Relaxed crystal structures

Ca3GdSi8 (P-4m2), relaxed in r2SCAN:
{"group": "P-4m2", "cell": {"a": 4.265, "c": 13.393}, "sites": [["Ca", "1a", 0, 0, 0], ["Ca", "2g", 0, 0.5, 0.2487], ["Gd", "1c", 0.5, 0.5, 0.5], ["Si", "2e", 0, 0, 0.4153], ["Si", "2f", 0.5, 0.5, 0.0854], ["Si", "2g", 0, 0.5, 0.6635], ["Si", "2g", 0, 0.5, 0.8352]]}

MoCr3Si8 (P4/mmm), relaxed in r2SCAN:
{"group": "P4/mmm", "cell": {"a": 4.381, "c": 7.567}, "sites": [["Mo", "1a", 0, 0, 0], ["Cr", "1c", 0.5, 0.5, 0], ["Cr", "2e", 0, 0.5, 0.5], ["Si", "2g", 0, 0, 0.3419], ["Si", "2h", 0.5, 0.5, 0.3385], ["Si", "4i", 0, 0.5, 0.1677]]}

V3CrSi8 (C222), relaxed in r2SCAN:
{"group": "C222", "cell": {"a": 7.91, "b": 4.469, "c": 8.366}, "sites": [["Cr", "2a", 0, 0, 0], ["V", "2c", 0.5, 0, 0.5], ["V", "4k", 0.25, 0.25, 0.2489], ["Si", "4e", 0.3381, 0, 0], ["Si", "4f", 0.1608, 0, 0.5], ["Si", "8l", 0.5884, 0.2526, 0.2486]]}

V3CrSi8 (C222), no spin, relaxed in r2SCAN:
{"group": "C222", "cell": {"a": 7.9, "b": 4.459, "c": 8.366}, "sites": [["Cr", "2a", 0, 0, 0], ["V", "2c", 0.5, 0, 0.5], ["V", "4k", 0.25, 0.25, 0.2498], ["Si", "4e", 0.3372, 0, 0], ["Si", "4f", 0.1601, 0, 0.5], ["Si", "8l", 0.5886, 0.2531, 0.2479]]}

VMo3Si8 (P4/mmm), relaxed in r2SCAN:
{"group": "P4/mmm", "cell": {"a": 4.497, "c": 7.814}, "sites": [["V", "1a", 0, 0, 0], ["Mo", "1c", 0.5, 0.5, 0], ["Mo", "2e", 0, 0.5, 0.5], ["Si", "2g", 0, 0, 0.3299], ["Si", "2h", 0.5, 0.5, 0.3343], ["Si", "4i", 0, 0.5, 0.1624]]}

WMo3Si8 (C222), relaxed in r2SCAN:
{"group": "C222", "cell": {"a": 7.851, "b": 4.529, "c": 9.004}, "sites": [["W", "2a", 0, 0, 0], ["Mo", "2d", 0, 0, 0.5], ["Mo", "4k", 0.25, 0.25, 0.2506], ["Si", "4e", 0.3345, 0, 0], ["Si", "4f", 0.3347, 0, 0.5], ["Si", "8l", 0.5815, 0.2519, 0.2505]]}
